Relaxed structures from a DFT study of an O vacancy near the interface of HfO2/SiO2 on Si(001)

They can include metastable forms and reference structures, such as a clean host or a free molecule. Learned potentials proposed many of the starting structures, and made any amorphous part.

A periodic cell (H8Hf66O259Si244, charge +1, net moment 1 μB), relaxed in HSE06:
577
Lattice="10.8885 10.8885 0 -10.8885 10.8885 0 1.0762 -0.3654 37.9438" pbc="T T T"
O -8.021 13.606 0.116
O 2.867 13.607 0.144
O -2.555 8.101 0.188
O -2.559 18.982 0.207
Si -1.412 9.253 0.257
Si -6.845 14.728 0.269
Si 4.039 14.735 0.295
Si -1.42 20.138 0.286
Si 1.614 1.712 0.386
Si 2.016 7.039 0.371
Si -6.767 9.383 0.424
Si 4.115 9.374 0.418
Si 1.611 12.608 0.42
Si 2.022 17.937 0.373
Si -3.668 6.959 0.484
Si -3.676 17.843 0.5
Si -1.701 3.562 0.612
Si -3.372 12.664 0.562
Si 7.516 12.678 0.591
Si -1.703 14.446 0.608
Si 0.255 8.136 1.54
Si -8.049 10.936 1.612
Si 2.841 10.93 1.613
Si -5.208 13.654 1.643
Si 0.255 19.021 1.551
Si 3.038 5.445 1.708
Si -5.239 8.178 1.735
Si 5.642 8.179 1.741
Si -2.396 10.89 1.706
Si 8.485 10.892 1.723
Si 5.678 13.662 1.663
Si 3.032 16.342 1.719
Si 0.119 2.744 1.829
Si -2.565 5.376 1.794
Si 0.11 13.641 1.847
Si -2.567 16.257 1.798
Si -1.091 6.785 2.989
Si -9.35 9.527 2.991
Si 1.537 9.525 2.987
Si -3.845 9.558 3.037
Si 7.036 9.557 3.046
Si -6.609 12.26 2.97
Si 4.277 12.257 2.974
Si -1.094 17.667 2.994
Si 1.569 4.142 3.053
Si -6.536 6.793 3.119
Si 4.349 6.787 3.118
Si -3.958 14.98 3.147
Si 1.563 15.038 3.062
Si -1.09 1.284 3.18
Si -3.955 4.103 3.15
Si -1.097 12.17 3.181
Si -2.531 2.701 4.42
Si 0.222 5.476 4.426
Si -7.967 8.183 4.375
Si -2.474 8.155 4.362
Si 2.918 8.181 4.372
Si -5.249 10.905 4.371
Si 5.633 10.906 4.377
Si -7.952 13.619 4.37
Si -2.533 13.584 4.424
Si 2.932 13.618 4.367
Si 0.219 16.365 4.436
Si -2.478 19.04 4.363
Si -5.238 5.458 4.527
Si -10.624 10.826 4.486
Si 0.265 10.826 4.482
Si -5.238 16.343 4.525
Si -6.595 9.536 5.748
Si 4.287 9.535 5.749
Si -1.152 4.084 5.757
Si 4.259 4.074 5.794
Si -3.825 6.826 5.791
Si 1.574 6.839 5.765
Si -1.142 9.49 5.782
Si -3.899 12.242 5.767
Si 6.987 12.247 5.762
Si -9.276 12.251 5.776
Si 1.61 12.25 5.775
Si -1.152 14.968 5.762
Si 4.256 14.96 5.788
Si -3.827 17.712 5.794
Si 1.575 17.725 5.766
Si -1.148 20.376 5.783
Si 0.214 2.72 7.113
Si 2.915 5.471 7.12
Si -5.221 8.182 7.122
Si 5.663 8.184 7.122
Si -7.93 10.896 7.146
Si -2.515 10.879 7.099
Si 2.954 10.898 7.149
Si 8.364 10.881 7.094
Si -5.242 13.609 7.128
Si 0.218 13.606 7.119
Si 5.638 13.607 7.123
Si 2.917 16.351 7.12
Si 0.212 19.036 7.15
Si -2.493 5.439 7.151
Si 0.215 8.154 7.154
Si -2.49 16.327 7.152
Si -1.174 1.355 8.455
Si -3.894 4.073 8.479
Si 1.558 4.113 8.463
Si -6.591 6.802 8.474
Si -1.141 6.802 8.517
Si 4.295 6.81 8.479
Si -9.312 9.517 8.481
Si -3.851 9.537 8.479
Si 1.576 9.527 8.493
Si 7.024 9.548 8.481
Si -1.165 12.243 8.465
Si -6.569 12.259 8.507
Si 4.315 12.258 8.512
Si -3.881 14.963 8.488
Si 1.569 14.993 8.472
Si -1.139 17.686 8.522
Si 2.95 2.784 9.803
Si -5.243 5.438 9.846
Si 5.651 5.444 9.842
Si -7.932 8.17 9.845
Si 8.366 8.18 9.847
Si -5.183 10.9 9.844
Si 0.175 10.87 9.827
Si 11.058 10.859 9.801
Si -2.528 13.59 9.847
Si 8.336 13.584 9.833
Si 2.955 13.664 9.827
Si 0.21 5.437 9.864
Si -2.515 8.172 9.86
Si 2.956 8.181 9.856
Si 5.689 10.902 9.863
Si 0.222 16.32 9.867
Si 1.561 1.376 11.032
Si 1.566 12.27 11.079
Si -1.218 4.083 11.159
Si 4.306 4.104 11.238
Si -3.898 6.812 11.193
Si 1.582 6.816 11.201
Si 6.988 6.829 11.189
Si -6.521 9.524 11.173
Si 4.356 9.532 11.21
Si 9.704 9.533 11.236
Si -1.181 14.966 11.186
Si 1.591 17.695 11.206
Si -1.18 9.533 11.252
Si -3.858 12.234 11.263
Si 7.02 12.238 11.278
Si 4.313 14.986 11.261
Si 0.154 2.645 12.376
Si -7.905 10.983 12.352
Si 2.964 10.976 12.416
Si -2.558 5.457 12.548
Si 0.192 13.549 12.455
Si -2.533 16.374 12.521
Si 0.219 19.058 12.546
Si 2.961 5.512 12.585
Si -5.198 8.168 12.613
Si 0.217 8.164 12.566
Si 5.69 8.168 12.638
Si -5.226 13.609 12.607
Si 2.966 16.392 12.606
Si -2.555 10.845 12.684
Si 8.328 10.832 12.678
Si 5.672 13.616 12.652
Si 1.503 4.031 13.642
Si -9.206 9.609 13.672
Si 1.661 9.589 13.746
Si 1.542 14.941 13.757
Si -1.173 6.807 13.909
Si -6.616 12.207 13.902
Si -1.106 12.205 13.924
Si 4.276 12.217 13.943
Si 9.779 12.211 13.882
Si -3.882 15.029 13.915
Si -1.15 17.708 13.912
Si -6.618 6.904 14.033
Si 4.246 6.907 14.048
Si 7.01 15.015 14.01
Si -3.888 9.474 14.132
Si 7.028 9.461 14.159
Si 2.586 2.518 15.01
Si 0.038 5.165 15.024
Si 0.557 0.173 15.083
Si -7.608 8.766 15.147
Si 2.614 13.401 15.12
Si -2.208 13.89 15.099
Si 0.017 16.074 15.085
Si -2.166 2.963 15.157
Si 3.307 8.794 15.206
Si -5.801 10.4 15.197
Si 5.123 10.407 15.21
Si 0.549 11.051 15.168
Si 5.861 5.725 15.268
Si -5.034 5.752 15.338
Si -2.662 7.837 15.448
Si 8.253 7.798 15.484
O 1.554 1.375 15.577
O -1.045 4.069 15.643
O 1.556 12.256 15.585
O -1.108 14.989 15.633
O 7.05 6.736 15.729
O -3.837 6.763 15.806
H 0.836 5.786 16.104
H 0.706 16.688 16.244
O 2.983 3.433 16.299
O -2.888 13.173 16.39
O 0.251 21.048 16.426
O 8.155 13.094 16.492
O 2.968 14.131 16.527
O 0.351 10.259 16.596
H -5.534 10.815 16.604
H 5.382 10.815 16.623
O 2.47 19.498 16.595
O 5.199 5.268 16.68
O 2.582 8.74 16.711
O 5.123 16.224 16.74
O -1.951 8.126 16.921
O -1.986 18.821 17.002
Si 1.236 20.188 17.403
Si 1.344 9.389 17.553
Si 2.556 3.444 17.852
Si -3.082 13.539 17.942
O -0.869 5.938 17.952
Si 7.863 13.599 17.996
O 6.433 14.356 17.96
O 1.047 4.037 18.059
Si 5.309 4.622 18.14
Si -1.036 7.53 18.122
Si 2.502 14.242 18.072
O -4.477 14.336 18.11
O 0.356 19.055 18.142
O 0.419 8.21 18.16
O 1.016 14.909 18.216
Si 5.283 15.474 18.153
O -8.272 12.804 18.336
Si -1.092 18.351 18.279
O -1.718 14.269 18.431
O -0.892 16.75 18.386
O -1.689 3.52 18.462
O -9.03 10.273 18.526
O 3.786 4.229 18.586
Si -0.411 4.526 18.614
O -3.384 12.15 18.69
O 3.805 15.029 18.685
O 1.916 10.238 18.814
O 2.399 12.806 18.788
Si -0.467 15.242 18.845
O 7.586 12.372 18.979
O -4.973 5.517 19.327
O 5.915 5.634 19.257
Si -8.882 11.677 19.284
Si 2.917 11.399 19.402
O -1.724 7.821 19.601
O -1.798 18.841 19.687
O 0.54 1.355 19.754
O -4.485 9.979 19.81
O 6.718 10.115 19.986
Si -3.61 11.33 20.031
O -0.225 4.768 20.194
Si 7.599 11.456 20.289
O -0.344 15.103 20.446
O -2.061 10.94 20.46
O 9.19 11.15 20.552
O -7.948 11.493 20.575
Si -4.556 16.185 20.793
Si -4.579 5.159 20.859
Si -0.404 1.08 21.013
O 2.953 11.509 21.02
O -3.108 4.57 21.146
O -3.147 15.497 21.128
Si -1.744 7.961 21.187
Hf -5.079 8.674 21.157
Hf 5.94 8.878 21.277
O -4.196 12.153 21.293
Si -1.714 18.988 21.291
O -6.947 8.202 21.407
O -5.706 15.17 21.363
O 6.326 6.778 21.475
O 5.184 15.048 21.485
O 3.106 5.872 21.62
O -4.648 6.626 21.559
O 7.096 12.134 21.653
O 3.133 16.685 21.734
Hf -1.196 4.492 21.819
O -0.788 9.158 21.806
O -0.811 2.43 21.896
O 4.076 8.331 21.851
O -3.132 8.473 21.867
Si -1.415 10.721 21.888
O -0.649 19.969 21.884
O 2.74 3.246 22
Si 3.768 4.466 22.063
O -1.495 6.628 22.063
O 1.47 7.88 22.115
O 7.787 8.645 22.072
Hf -1.368 15.366 22.081
O -1.618 17.533 22.051
O 0.494 0.396 22.2
O 1.475 18.66 22.246
Si 2.93 7.304 22.334
O 2.796 14.106 22.335
Si 3.827 15.34 22.282
Si 2.974 18.186 22.318
O -0.019 11.367 22.359
Hf -8.059 12.016 22.448
O -5.355 9.956 22.648
O 5.367 10.341 22.584
Hf 3.147 12.058 22.905
O 0.366 4.839 23.146
O -2.376 11.021 23.153
Hf -4.328 11.629 23.19
Hf 0.756 20.254 23.198
Hf -3.344 6.733 23.334
Hf 0.761 9.334 23.296
O -8.186 10.09 23.265
O -1.811 13.739 23.341
O 0.322 15.778 23.257
Hf 7.558 6.858 23.374
O 2.577 10.047 23.401
O -6.331 12.44 23.41
Hf 6.538 11.814 23.538
O 4.908 12.93 23.622
O 1.544 1.969 23.728
O 3.82 4.612 23.735
O -4.464 16.053 23.697
O -4.441 5.101 23.768
O 1.471 12.753 23.777
O -2.049 4.93 23.931
O 3.794 15.643 23.913
Hf -0.45 1.683 23.962
O 3.292 7.249 23.995
O 8.39 12.977 23.991
O -2.099 16.146 24.041
O 3.429 18.342 23.976
O 5.808 7.701 24.068
Hf 4.452 9.267 24.146
Hf 1.857 3.912 24.181
O -4.929 7.701 24.187
Hf -0.456 12.45 24.175
Hf 1.808 14.804 24.264
Hf -6.477 9.452 24.356
Hf -0.467 6.051 24.731
O 0.614 7.848 24.67
O 10.702 10.753 24.708
O -4.192 12.97 24.696
Hf -0.415 17.128 24.743
O -2.094 7.479 24.766
O -0.146 10.538 24.836
O -2.111 18.576 24.791
O 0.639 18.913 24.783
Hf 4.975 5.943 24.905
O 6.231 10.193 24.875
Hf -3.394 14.769 24.893
Hf 7.487 14.584 24.972
Hf 5.067 16.902 24.991
O -4.789 10.447 25.144
O 3.719 11.343 25.143
O 0.116 3.143 25.291
O -7.265 11.128 25.398
Hf -6.317 13.044 25.444
O 0.156 14.045 25.387
O 1.392 5.512 25.462
O 1.413 16.519 25.476
O 6.582 12.591 25.578
O 2.801 3.02 25.815
O -5.326 14.959 25.847
O 5.603 14.968 25.85
O 2.732 13.927 25.931
Hf 2.161 7.335 26.044
O 3.689 8.799 26.01
Hf 4.607 13.151 26.011
Hf 2.202 18.325 26.074
O 6.776 6.297 26.183
O -7.088 8.778 26.244
O -4.078 6.139 26.278
O 3.777 6.071 26.493
O 8.689 9.849 26.526
O 3.775 16.981 26.536
O -1.066 5.97 26.607
O -2.369 9.773 26.644
O -1.086 16.959 26.592
Hf 6.858 10.682 26.733
Hf -2.55 7.539 26.77
Hf 8.335 7.702 26.773
Hf 10.62 10.507 26.798
O -2.866 3.684 26.882
O 1.271 9.114 26.911
Hf -0.442 10.367 26.852
Hf 3.014 10.469 26.925
O 1.442 11.657 26.924
O -1.015 12.328 26.893
O -2.961 14.616 26.853
O 1.574 0.819 27.043
O -0.865 1.514 27.031
O 1.372 20.091 27
Hf -4.264 10.445 27.068
Hf 1.006 2.739 27.165
Hf -7.738 10.484 27.226
O -5.938 12.137 27.241
Hf 0.982 13.583 27.206
O 4.809 11.55 27.411
O -4.285 8.479 27.519
O 6.583 8.843 27.568
Hf 6.533 15.658 27.819
Hf -4.339 15.939 27.785
O -0.893 7.936 28.013
O -0.933 18.854 28.045
O 1.953 6.902 28.084
O 5.043 14.112 28.062
O 1.919 17.846 28.122
O -0.456 3.923 28.224
O 7.375 11.959 28.218
O -0.504 14.801 28.191
O 2.332 3.759 28.328
O -3.614 11.975 28.273
Hf -2.017 13.383 28.301
O 2.307 14.648 28.346
O 4.939 3.911 28.449
Hf 8.926 13.38 28.387
Hf 3.418 5.505 28.515
O -2.87 6.1 28.539
Hf 3.251 16.395 28.465
O -2.866 17.122 28.512
O -5.876 10.016 28.735
Hf -0.945 16.752 28.734
Hf -0.93 5.844 28.763
O 5.234 6.498 28.792
O 2.799 9.698 28.888
O -0.277 10.341 28.905
O 10.55 10.39 28.873
O 5.19 17.019 28.859
Hf 0.852 8.508 28.994
Hf -5.24 13.068 29.035
Hf 0.711 19.446 29.07
O -8.431 9.81 29.195
Hf -5.131 8.041 29.286
Hf 5.689 12.596 29.257
O -3.551 14.42 29.334
O 0.93 1.904 29.413
Hf 5.819 8.373 29.41
O 0.936 12.77 29.372
O 7.295 14.317 29.4
O 5.461 10.482 29.762
O -6.982 12.35 29.801
O 3.756 12.362 29.895
O 0.188 6.938 30.114
O 0.146 17.785 30.126
Hf 2.403 2.933 30.216
O -1.615 12.788 30.212
Hf 2.396 13.82 30.245
O -3.537 8.262 30.307
O 9.268 12.774 30.291
O 2.943 5.081 30.383
O 7.409 8.186 30.42
O 2.966 15.95 30.375
Hf -7.167 10.368 30.486
Hf 3.599 10.347 30.554
Hf 0.003 11.395 30.596
Hf 10.879 11.395 30.617
O -1.328 4.647 30.749
O -1.33 15.541 30.757
O 4.429 8.474 30.898
O -6.306 8.557 30.871
O 0.931 9.368 30.895
O 0.592 20.241 30.977
O 5.844 13.413 31.243
O -5.012 13.462 31.172
Hf 7.933 14.135 31.402
Hf -2.942 14.157 31.36
O -8.842 11.725 31.521
O 1.096 3.688 31.646
O 1.968 11.747 31.614
O 1.082 14.572 31.65
Si -3.179 8.445 31.87
Si -0.282 4.483 31.959
Si 7.719 8.393 31.989
Si -0.288 15.368 31.969
O 3.525 3.344 32.07
O -3.788 4.945 32.069
O -1.708 7.91 32.122
Hf 0.284 7.86 32.141
O 3.507 14.254 32.104
O -3.79 15.835 32.078
O -3.444 9.996 32.236
O 2.435 18.108 32.205
Hf 0.217 18.713 32.212
O 2.417 7.2 32.254
O 7.551 9.953 32.323
O -1.025 11.023 32.269
O -1.754 18.638 32.295
O 9.919 11.13 32.363
Hf 2.541 5.178 32.463
Si -6.002 13.486 32.477
Si 4.847 13.482 32.536
Hf 2.534 16.075 32.456
O 0.366 5.804 32.607
O -7.642 9.833 32.611
O -3.095 12.621 32.588
O 7.771 12.606 32.636
O 0.387 16.666 32.638
O -4.344 7.608 32.723
O 3.218 9.835 32.703
O 6.483 7.606 32.793
O -6.543 11.968 32.784
O 4.743 5.933 32.942
Si -2.504 11.162 32.894
Si -8.074 11.364 32.933
O 4.277 11.994 32.891
O 4.769 16.858 32.929
Hf -6.809 7.946 32.953
Hf 4.077 7.944 32.965
Si 8.428 11.176 32.959
Si 2.764 11.362 33.009
O -1.092 3.573 33.065
Si 6.391 5.939 33.104
Si -4.468 5.962 33.083
O -1.095 14.459 33.072
O -5.421 14.178 33.828
O 0.3 8.712 33.924
O 5.443 14.202 33.865
O 0.288 19.607 33.965
O 1.988 0.789 34.242
O 1.937 11.666 34.32
O 2.456 5.203 34.417
O 2.486 16.123 34.408
O -3.676 5.856 34.497
O -2.666 10.952 34.507
O -3.692 16.726 34.514
O 8.241 10.966 34.568
Si -0.882 3.42 34.729
Si -0.89 14.307 34.736
O 3.439 7.611 34.814
O 3.434 18.534 34.795
O 0.642 2.853 35.059
O 0.637 13.766 35.082
O -1.607 7.45 35.235
O -2.076 13.362 35.239
O 3.51 2.525 35.293
O -1.237 4.896 35.268
O 3.492 13.422 35.335
O 8.809 13.387 35.256
O -1.259 15.775 35.283
O -1.612 18.327 35.276
Si 1.986 1.933 35.411
Si 2.461 6.453 35.44
Si -0.12 8.133 35.362
Si -5.758 13.676 35.363
Si 5.115 13.689 35.396
Si 2.474 17.364 35.44
Si -0.129 19.017 35.4
Si -2.38 6.05 35.472
O -4.679 12.451 35.514
O 6.205 12.473 35.542
Si 1.967 12.834 35.457
Si -2.399 16.929 35.491
Si -3.072 12.115 35.554
Si 7.814 12.141 35.585
O 0.957 6.985 35.712
O 0.965 17.874 35.723
O -0.071 9.209 36.604
O -5.443 14.679 36.607
O 5.433 14.695 36.636
O -0.073 20.094 36.635
O 1.906 1.225 36.863
O 2.876 5.891 36.904
O 1.881 12.136 36.911
O 2.901 16.799 36.896
O -3.003 5.981 36.966
O -2.723 11.658 37.05
O -3.02 16.863 36.985
O 8.158 11.685 37.08
H -0.166 3.608 37.213
H -5.047 9.587 37.154
H 5.838 9.579 37.15
H -0.156 14.506 37.219
O -6.783 7.893 37.894
O 4.104 7.88 37.888
